Relaxed crystal structures

NbInSn (P4/nmm), relaxed in r2SCAN:
{"group": "P4/nmm", "origin": 2, "cell": {"a": 3.686, "c": 9.712}, "sites": [["Nb", "2c", 0.25, 0.25, 0.0842], ["In", "2c", 0.25, 0.25, 0.4085], ["Sn", "2c", 0.25, 0.25, 0.7874]]}

NbInSn (Fddd), relaxed in r2SCAN:
{"group": "Fddd", "origin": 2, "cell": {"a": 5.814, "b": 9.976, "c": 19.167}, "sites": [["Nb", "16g", 0.125, 0.125, 0.4963], ["In", "16g", 0.125, 0.125, 0.0282], ["Sn", "16f", 0.125, 0.4577, 0.125]]}

NbInSn (P21/c), relaxed in r2SCAN:
{"group": "P2_1/c", "cell": {"a": 13.248, "b": 7.051, "c": 5.817, "beta": 96.46}, "sites": [["Nb", "4e", 0.1352, 0.2491, 0.0368], ["Nb", "4e", 0.2556, 0.5552, 0.8153], ["In", "4e", 0.3673, 0.2486, 0.0861], ["In", "4e", 0.4281, 0.6876, 0.5809], ["Sn", "4e", 0.0403, 0.5796, 0.7611], ["Sn", "4e", 0.2081, 0.5674, 0.3019]]}

NbInSn (Fdd2), relaxed in r2SCAN:
{"group": "Fdd2", "cell": {"a": 5.522, "b": 9.704, "c": 9.308}, "sites": [["Nb", "8a", 0, 0, 0], ["In", "8a", 0, 0, 0.3293], ["Sn", "8a", 0, 0, 0.6726]]}

NbInSn (P4/mbm), relaxed in r2SCAN:
{"group": "P4/mbm", "cell": {"a": 7.01, "c": 5.849}, "sites": [["Nb", "4e", 0, 0, 0.249], ["In", "4g", 0.1975, 0.6975, 0], ["Sn", "4h", 0.7051, 0.2051, 0.5]]}

NbInSn (P2/m), no spin, relaxed in r2SCAN:
{"group": "P2/m", "cell": {"a": 10.409, "b": 3.01, "c": 10.324, "beta": 91.33}, "sites": [["Nb", "1b", 0, 0.5, 0], ["Nb", "2n", 0.3312, 0.5, 0.1808], ["Nb", "2n", 0.8149, 0.5, 0.334], ["Sn", "2m", 0.0773, 0, 0.2239], ["Sn", "2m", 0.2229, 0, 0.9246], ["In", "2m", 0.2974, 0, 0.4358], ["In", "2m", 0.5626, 0, 0.2916], ["In", "1d", 0.5, 0, 0], ["Sn", "1c", 0, 0, 0.5]]}

NbInSn (Fddd), relaxed in r2SCAN:
{"group": "Fddd", "origin": 2, "cell": {"a": 5.682, "b": 9.945, "c": 19.908}, "sites": [["Nb", "16g", 0.125, 0.125, 0.4966], ["Sn", "16g", 0.125, 0.125, 0.0272], ["In", "16f", 0.125, 0.4614, 0.125]]}

NbInSn (Cmce), relaxed in r2SCAN:
{"group": "Cmce", "cell": {"a": 5.997, "b": 25.96, "c": 7.106}, "sites": [["Nb", "8e", 0.25, 0.1252, 0.25], ["Nb", "8f", 0, 0.0674, 0.5425], ["In", "8e", 0.25, 0.0126, 0.25], ["In", "8f", 0, 0.2155, 0.1264], ["Sn", "8f", 0, 0.0956, 0.9225], ["Sn", "8f", 0, 0.1782, 0.5511]]}

NbIn2Sn (P-1), no spin, relaxed in r2SCAN:
{"group": "P-1", "cell": {"a": 6.026, "b": 7.083, "c": 18.089, "alpha": 86.14, "beta": 85.46, "gamma": 89.94}, "sites": [["In", "2i", 0.2462, 0.7454, 0.0173], ["In", "2i", 0.7449, 0.7461, 0.0173], ["Nb", "2i", 0.977, 0.0219, 0.0947], ["Nb", "2i", 0.478, 0.444, 0.096], ["Sn", "2i", 0.9675, 0.3946, 0.1391], ["Sn", "2i", 0.4661, 0.0567, 0.1393], ["Nb", "2i", 0.203, 0.7204, 0.1797], ["Nb", "2i", 0.7096, 0.7195, 0.1799], ["Sn", "2i", 0.9389, -0.0021, 0.2582], ["Sn", "2i", 0.4378, 0.4188, 0.2595], ["In", "2i", 0.9254, 0.5363, 0.3126], ["In", "2i", 0.4267, 0.8445, 0.3124], ["In", "2i", 0.9019, 0.1684, 0.4031], ["In", "2i", 0.8662, 0.7385, 0.454], ["In", "2i", 0.4046, 0.1822, 0.4002], ["In", "2i", 0.3548, 0.6491, 0.4634]]}

NbIn2Sn (P-1), no spin, relaxed in r2SCAN:
{"group": "P-1", "cell": {"a": 5.893, "b": 7.054, "c": 18.136, "alpha": 88.42, "beta": 87.13, "gamma": 89.54}, "sites": [["Sn", "2i", 0.7437, 0.5809, 0.0277], ["Sn", "2i", 0.2474, 0.9187, 0.0292], ["Nb", "2i", 0.9829, 0.2421, 0.0974], ["Nb", "2i", 0.486, 0.2413, 0.0986], ["Sn", "2i", 0.7292, 0.9223, 0.1554], ["Sn", "2i", 0.2252, 0.559, 0.1498], ["Nb", "2i", 0.7195, 0.5342, 0.1819], ["Nb", "2i", 0.2256, 0.9375, 0.1871], ["In", "2i", 0.9562, 0.2346, 0.2645], ["In", "2i", 0.4618, 0.2359, 0.2692], ["In", "2i", 0.9569, 0.6874, 0.3055], ["In", "2i", 0.4576, 0.6883, 0.3113], ["In", "2i", 0.7148, 0.2677, 0.4251], ["In", "2i", 0.6772, 0.8361, 0.4515], ["In", "2i", 0.1768, 1.0013, 0.3917], ["In", "2i", 0.1977, 0.4614, 0.4352]]}

NbInSn (P-1), relaxed in r2SCAN:
{"group": "P-1", "cell": {"a": 5.954, "b": 7.063, "c": 38.633, "alpha": 88.43, "beta": 87.85, "gamma": 90.01}, "sites": [["In", "2i", 0.2476, 0.7487, 0.0094], ["In", "2i", 0.7477, 0.7487, 0.0094], ["Nb", "2i", 0.9888, 0.0362, 0.0445], ["Nb", "2i", 0.4893, 0.4505, 0.0444], ["Sn", "2i", 0.9849, 0.4163, 0.0626], ["Sn", "2i", 0.4847, 0.0651, 0.0626], ["Nb", "2i", 0.2293, 0.737, 0.0865], ["Nb", "2i", 0.7294, 0.7373, 0.0864], ["Sn", "2i", 0.9712, 0.0582, 0.1188], ["Sn", "2i", 0.4718, 0.4065, 0.1187], ["Sn", "2i", 0.9653, 0.5548, 0.1455], ["Sn", "2i", 0.4643, 0.9018, 0.1455], ["Nb", "2i", 0.2069, 0.2236, 0.178], ["Nb", "2i", 0.7069, 0.2235, 0.1779], ["Sn", "2i", 0.9508, 0.8962, 0.2023], ["Sn", "2i", 0.4513, 0.5435, 0.2023], ["Nb", "2i", 0.9473, 0.5075, 0.2194], ["Nb", "2i", 0.4466, 0.9269, 0.2195], ["In", "2i", 0.1881, 0.2118, 0.2555], ["In", "2i", 0.6882, 0.2119, 0.2554], ["In", "2i", 0.1836, 0.7089, 0.273], ["In", "2i", 0.6839, 0.7087, 0.2729], ["Nb", "2i", 0.4253, 0.995, 0.3087], ["Nb", "2i", 0.925, 0.4121, 0.3087], ["Sn", "2i", 0.4196, 0.3682, 0.3304], ["Sn", "2i", 0.9197, 0.033, 0.3303], ["Nb", "2i", 0.6628, 0.6992, 0.3485], ["Nb", "2i", 0.1663, 0.6984, 0.3487], ["Sn", "2i", 0.4079, 0.9872, 0.3854], ["Sn", "2i", 0.9052, 0.4016, 0.3853], ["In", "2i", 0.4002, 0.5249, 0.4108], ["In", "2i", 0.9026, 0.8364, 0.4112], ["In", "2i", 0.3822, 0.1672, 0.4548], ["In", "2i", 0.8854, 0.1859, 0.452], ["In", "2i", 0.356, 0.7427, 0.4773], ["In", "2i", 0.8464, 0.6359, 0.4802]]}

NbInSn (P6222), relaxed in r2SCAN:
{"group": "P6_222", "cell": {"a": 5.798, "c": 14.321}, "sites": [["Nb", "3b", 0, 0, 0.5], ["Nb", "3d", 0.5, 0, 0.5], ["In", "6f", 0.5, 0, 0.1291], ["Sn", "6i", 0.1644, 0.3288, 0]]}

NbSn2 (Fddd), no spin, relaxed in r2SCAN:
{"group": "Fddd", "origin": 2, "cell": {"a": 5.702, "b": 9.872, "c": 19.209}, "sites": [["Nb", "16g", 0.125, 0.125, 0.4978], ["Sn", "16g", 0.125, 0.125, 0.0421], ["Sn", "16f", 0.125, 0.4566, 0.125]]}

NbSn2 (C2/m), no spin, relaxed in r2SCAN:
{"group": "C2/m", "cell": {"a": 77.626, "b": 5.912, "c": 7.15, "beta": 92.59}, "sites": [["Nb", "4i", 0.0204, 0, 0.0713], ["Nb", "4i", 0.111, 0, 0.615], ["Nb", "4i", 0.1521, 0, 0.521], ["Nb", "4i", 0.3481, 0, 0.8662], ["Nb", "4i", 0.3892, 0, 0.0022], ["Nb", "4i", 0.4797, 0, 0.5512], ["Nb", "8j", 0.0442, 0.2497, 0.7722], ["Nb", "8j", 0.0875, 0.2505, 0.2935], ["Nb", "8j", 0.1746, 0.2472, 0.8339], ["Sn", "4i", 0.0322, 0, 0.4441], ["Sn", "4i", 0.0582, 0, 0.1051], ["Sn", "4i", 0.0733, 0, 0.6114], ["Sn", "4i", 0.0993, 0, 0.9771], ["Sn", "4i", 0.1654, 0, 0.1628], ["Sn", "4i", 0.1905, 0, 0.5278], ["Sn", "4i", 0.2056, 0, 0.975], ["Sn", "4i", 0.2265, 0, 0.3578], ["Sn", "4i", 0.2395, 0, 0.771], ["Sn", "4i", 0.2596, 0, 0.1376], ["Sn", "4i", 0.278, 0, 0.6448], ["Sn", "4i", 0.2957, 0, 0.2905], ["Sn", "4i", 0.3104, 0, 0.8522], ["Sn", "4i", 0.3352, 0, 0.4982], ["Sn", "4i", 0.4007, 0, 0.3776], ["Sn", "4i", 0.4268, 0, 0.0389], ["Sn", "4i", 0.4419, 0, 0.5467], ["Sn", "4i", 0.4678, 0, 0.912], ["Sn", "8j", 0.0067, 0.25, 0.7534], ["Sn", "8j", 0.1251, 0.2496, 0.3131], ["Sn", "8j", 0.1377, 0.25, 0.8205]]}

NbInSn (Ama2), relaxed in r2SCAN:
{"group": "Ama2", "cell": {"a": 6.007, "b": 7.048, "c": 13.086}, "sites": [["Nb", "4a", 0, 0, 0], ["Nb", "4a", 0, 0, 0.2277], ["In", "4b", 0.25, 0.1937, 0.6128], ["In", "4b", 0.25, 0.2332, 0.372], ["Sn", "4b", 0.25, 0.2367, 0.8566], ["Sn", "4b", 0.25, 0.2919, 0.1155]]}
